Relaxed structures from a DFT study of an O vacancy holding one H in amorphous Ga2O3

They can include metastable forms and reference structures, such as a clean host or a free molecule. Learned potentials proposed many of the starting structures, and made any amorphous part.

A periodic cell (Ga72HO107, charge +1), relaxed in r2SCAN:
180
Lattice="12.9124 0 0 0 12.9124 0 0 0 12.9124" pbc="T T T"
Ga 10.216 6.526 0.029
O 4.101 6.884 0.191
O 4.432 3.121 0.302
Ga 0.595 3.549 0.41
Ga 7.785 1.91 0.625
O 11.582 3.517 0.785
O 0.974 1.786 0.857
O 9.268 5.027 1.002
O 12.75 9.329 0.991
O 7.39 10.197 0.982
Ga 8.208 11.832 0.961
O 7.023 0.305 1.185
Ga 7.454 5.038 1.333
O 2.696 10.963 1.319
Ga 0.867 10.704 1.425
Ga 10.91 0.346 1.544
O 11.396 6.293 1.462
Ga 0.341 6.42 1.516
O 6.919 3.273 1.642
O 0.175 12.398 1.597
O 9.361 1.5 1.667
O 9.931 11.656 1.724
Ga 3.649 12.563 1.732
O 1.108 4.721 1.799
O 4.511 5.072 1.831
Ga 4.087 9.804 1.752
Ga 5.048 3.222 2.08
Ga 4.652 7.007 2.098
Ga 10.725 4.57 2.195
O 5.554 8.733 2.205
O 4.804 1.277 2.314
O 3.078 8.265 2.324
O 6.875 6.423 2.353
O 4.991 11.451 2.464
Ga 0.744 1.013 2.637
Ga 6.321 0.103 2.905
Ga 6.85 9.87 2.947
O 2.511 0.319 3.014
O 11.736 1.105 2.991
O 0.434 7.184 3.202
O 7.677 11.625 3.198
O 1.01 10.165 3.317
O 9.56 3.636 3.432
Ga 9.455 10.937 3.404
Ga 8.987 1.9 3.452
Ga 1.713 8.471 3.499
Ga 0.796 4.312 3.596
O 8.608 9.298 3.629
O 11.958 4.875 3.655
O 1.226 2.545 3.758
O 4.222 3.281 3.807
O 7.239 1.521 3.862
Ga 3.772 1.42 3.979
O 9.761 6.319 4.037
O 4.658 6.548 3.987
Ga 6.504 6.405 4.13
Ga 11.706 6.761 4.116
Ga 3.78 4.979 4.438
O 11.073 8.524 4.459
O 10.901 11.317 4.472
O 5.296 0.198 4.613
Ga 1.469 11.35 4.639
Ga 11.541 0.279 4.721
O 1.96 5.249 4.741
O 0.537 12.906 4.678
O 9.746 0.882 4.809
O 7.159 4.799 4.759
Ga 9.027 4.771 4.757
Ga 9.207 7.941 4.824
O 5.97 10.056 4.754
O 3.174 10.711 5.049
Ga 4.851 11.443 5.18
O 7.301 7.606 5.271
O 2.115 8.079 5.335
Ga 1.152 1.714 5.457
Ga 11.656 9.923 5.483
O 2.933 1.068 5.58
Ga 6.609 1.294 5.628
O 12.191 1.889 5.649
O 12.428 6.441 5.897
O 0.459 10.455 5.946
O 4.654 4.978 6.104
Ga 1.334 6.587 6.1
O 7.767 2.726 6.25
Ga 6.247 3.974 6.237
Ga 6.397 8.927 6.176
Ga 3.083 9.313 6.333
O 9.884 4.457 6.389
O 5.274 2.311 6.492
O 9.748 7.309 6.546
O 7.613 0.02 6.591
Ga 9.361 0.531 6.572
O 1.759 2.791 6.883
O 4.668 8.537 6.892
O 10.885 12.452 6.864
Ga 11.107 5.723 7
O 5.057 11.775 7.041
Ga 3.519 1.948 7.18
Ga 11.652 2.539 7.204
O 7.528 9.953 7.23
O 11.552 9.45 7.317
Ga 8.654 3.641 7.578
O 12.236 4.219 7.643
O 7.21 4.905 7.583
O 2.063 5.668 7.56
Ga 6.801 11.618 7.612
O 9.91 1.99 7.712
Ga 3.881 5.268 7.719
Ga 0.542 9.889 7.737
O 2.487 10.339 7.753
Ga 1.157 4.09 7.995
O 1.091 8.115 8.001
Ga 10.402 8.19 7.988
O 3.172 0.511 8.343
O 3.712 3.559 8.419
Ga 11.745 12.566 8.448
O 12.507 1.402 8.468
Ga 3.817 11.416 8.518
O 10.797 6.406 8.719
O 4.871 6.332 8.788
O 6.726 8.033 8.764
Ga 4.869 8.413 8.833
Ga 6.729 6.125 8.851
O 0.032 11.268 8.988
Ga 7.751 9.598 9.222
O 5.078 10.204 9.223
O 7.591 11.594 9.25
O 9.14 3.756 9.382
O 9.506 8.882 9.367
Ga 9.834 1.817 9.657
Ga 1.638 7.789 9.704
O 10.565 0.058 9.831
O 8.054 1.334 9.847
O 1.154 3.533 9.752
Ga 9.736 5.479 9.919
Ga 2.653 0.671 10.105
Ga 12.849 2.188 10.11
Ga 4.406 3.532 10.111
O 6.166 3.936 10.082
O 8.011 6.14 10.19
O 3.426 8.14 10.155
O 3.198 11.823 10.321
O 1.15 6.2 10.545
O 3.939 1.849 10.725
O 11.179 2.598 10.76
Ga 7.394 2.835 10.766
O 0.645 8.984 10.77
Ga 0.013 10.709 10.77
Ga 7.392 12.665 10.797
O 1.032 1.008 10.969
O 8.134 9.833 11.12
O 3.541 4.739 11.238
Ga 1.659 4.523 11.296
Ga 9.793 8.996 11.261
O 11.076 10.537 11.27
O 10.507 5.233 11.544
H 0.972 6.539 11.523
O 6.078 8.164 11.535
Ga 10.441 12.228 11.531
O 6.081 11.585 11.62
Ga 7.291 6.8 11.793
Ga 4.227 8.124 11.817
Ga 4.242 11.438 11.757
O 6.538 1.515 11.885
O 11.126 7.864 11.866
O 0.85 11.497 12.142
O 8.728 12.444 12.116
O 8.696 2.865 12.15
Ga 6.662 9.848 12.244
Ga 10.414 3.535 12.271
Ga 4.76 1.563 12.373
Ga 12.788 8.411 12.396
O 8.754 7.579 12.52
O 6.493 5.363 12.629
Ga 0.437 0.28 12.718
O 11.425 0.423 12.654
O 4.432 9.808 12.65
O 3.865 0.033 12.831
Ga 4.562 5.045 12.847
O 0.93 6.974 12.834

A periodic cell (Ga72HO107, charge +1), relaxed in HSE06:
180
Lattice="12.9124 0 0 0 12.9124 0 0 0 12.9124" pbc="T T T"
Ga 10.21 6.529 0.023
O 4.112 6.885 0.193
O 4.44 3.119 0.298
Ga 0.576 3.552 0.397
Ga 7.79 1.912 0.638
O 0.95 1.797 0.848
O 11.564 3.534 0.772
O 9.255 5.045 1.007
O 12.715 9.39 0.986
O 7.402 10.197 0.982
Ga 8.217 11.828 0.968
O 7.05 0.304 1.198
Ga 7.444 5.045 1.326
O 2.698 10.966 1.338
Ga 0.873 10.715 1.45
Ga 10.907 0.347 1.545
O 11.386 6.296 1.455
Ga 0.325 6.409 1.526
O 6.922 3.28 1.64
O 0.193 12.408 1.589
O 9.367 1.503 1.679
O 9.931 11.661 1.738
Ga 3.659 12.563 1.729
O 1.092 4.715 1.787
O 4.513 5.068 1.826
Ga 4.092 9.806 1.753
Ga 5.054 3.217 2.069
Ga 4.669 7.006 2.095
Ga 10.71 4.576 2.186
O 5.56 8.739 2.208
O 4.831 1.274 2.312
O 3.095 8.268 2.338
O 6.858 6.416 2.356
O 4.994 11.452 2.462
Ga 0.751 1.016 2.626
Ga 6.329 0.098 2.907
Ga 6.853 9.871 2.949
O 2.526 0.366 2.981
O 11.744 1.084 2.99
O 0.43 7.187 3.203
O 7.68 11.616 3.199
O 1.021 10.153 3.327
O 9.56 3.636 3.434
Ga 9.457 10.931 3.408
Ga 8.995 1.898 3.463
Ga 1.722 8.463 3.498
Ga 0.782 4.298 3.575
O 11.955 4.885 3.634
O 8.608 9.299 3.637
O 1.197 2.54 3.76
O 4.222 3.275 3.788
O 7.253 1.505 3.875
Ga 3.788 1.418 3.969
O 9.759 6.321 4.037
O 4.662 6.535 3.982
Ga 6.503 6.403 4.134
Ga 11.7 6.766 4.114
Ga 3.792 4.965 4.417
O 11.068 8.523 4.468
O 10.892 11.312 4.49
O 5.299 0.194 4.611
Ga 11.551 0.268 4.712
O 1.967 5.232 4.699
Ga 1.458 11.323 4.663
O 0.552 12.889 4.667
O 9.761 0.884 4.816
O 7.163 4.806 4.77
Ga 9.026 4.773 4.752
Ga 9.204 7.938 4.823
O 5.964 10.063 4.752
O 3.17 10.707 5.058
Ga 4.844 11.445 5.184
O 7.295 7.612 5.268
O 2.111 8.068 5.338
Ga 1.159 1.7 5.449
Ga 11.642 9.917 5.499
O 2.941 1.081 5.566
Ga 6.611 1.288 5.634
O 12.203 1.846 5.666
O 12.431 6.429 5.885
Ga 1.344 6.536 6.027
O 0.446 10.438 5.957
O 4.644 4.959 6.092
Ga 6.245 3.969 6.238
Ga 6.386 8.935 6.165
O 7.756 2.726 6.258
Ga 3.073 9.306 6.34
O 9.87 4.464 6.384
O 5.273 2.307 6.487
O 9.756 7.308 6.539
O 7.617 0.021 6.6
Ga 9.367 0.522 6.571
O 1.755 2.773 6.885
O 4.666 8.545 6.891
O 10.873 12.438 6.888
Ga 11.109 5.714 6.989
O 5.062 11.784 7.037
Ga 3.519 1.944 7.175
Ga 11.653 2.518 7.204
O 7.513 9.947 7.231
O 11.546 9.441 7.324
O 2.056 5.657 7.515
Ga 8.651 3.644 7.571
O 12.236 4.204 7.606
O 7.199 4.901 7.586
Ga 6.8 11.613 7.611
O 9.91 1.984 7.708
Ga 3.874 5.266 7.704
O 2.484 10.358 7.738
Ga 0.537 9.889 7.751
Ga 1.151 4.088 7.973
Ga 10.404 8.178 7.986
O 1.093 8.146 8.06
O 3.175 0.516 8.344
O 3.706 3.565 8.416
O 12.495 1.402 8.482
Ga 3.812 11.426 8.508
Ga 11.736 12.565 8.462
O 10.785 6.39 8.705
Ga 6.721 6.139 8.831
O 4.867 6.335 8.759
O 6.715 8.04 8.784
Ga 4.865 8.428 8.831
O 0.02 11.265 8.993
Ga 7.758 9.595 9.217
O 5.069 10.217 9.203
O 7.589 11.583 9.246
O 9.149 3.752 9.364
O 9.504 8.864 9.362
Ga 9.831 1.82 9.651
O 1.12 3.574 9.738
Ga 1.648 7.823 9.747
O 10.563 0.064 9.841
O 8.059 1.322 9.868
Ga 9.719 5.473 9.908
Ga 2.657 0.672 10.107
Ga 12.848 2.206 10.11
Ga 4.402 3.529 10.107
O 6.162 3.902 10.091
O 7.994 6.131 10.175
O 3.447 8.144 10.168
O 3.22 11.837 10.319
O 1.183 6.238 10.599
O 3.94 1.849 10.725
O 11.173 2.599 10.758
Ga 7.377 2.805 10.786
O 0.657 9.002 10.818
Ga 0.013 10.715 10.777
Ga 7.408 12.641 10.798
O 1.043 1.041 10.965
O 8.149 9.829 11.11
O 3.538 4.724 11.244
Ga 1.655 4.536 11.287
Ga 9.804 8.997 11.251
O 11.078 10.542 11.26
O 10.48 5.237 11.536
Ga 10.444 12.228 11.534
H 1.014 6.571 11.576
O 6.087 8.175 11.557
O 6.092 11.569 11.616
Ga 7.291 6.8 11.781
Ga 4.24 8.135 11.831
Ga 4.254 11.437 11.754
O 6.537 1.501 11.906
O 11.126 7.873 11.878
O 0.858 11.532 12.115
O 8.734 12.423 12.12
O 8.689 2.865 12.156
Ga 6.69 9.847 12.244
Ga 10.405 3.539 12.256
Ga 4.758 1.563 12.37
Ga 12.777 8.428 12.425
O 8.754 7.574 12.499
O 6.488 5.375 12.627
Ga 0.434 0.29 12.713
O 11.423 0.414 12.661
O 4.417 9.814 12.655
O 3.886 0.027 12.832
Ga 4.561 5.046 12.847
O 0.928 7.009 12.874
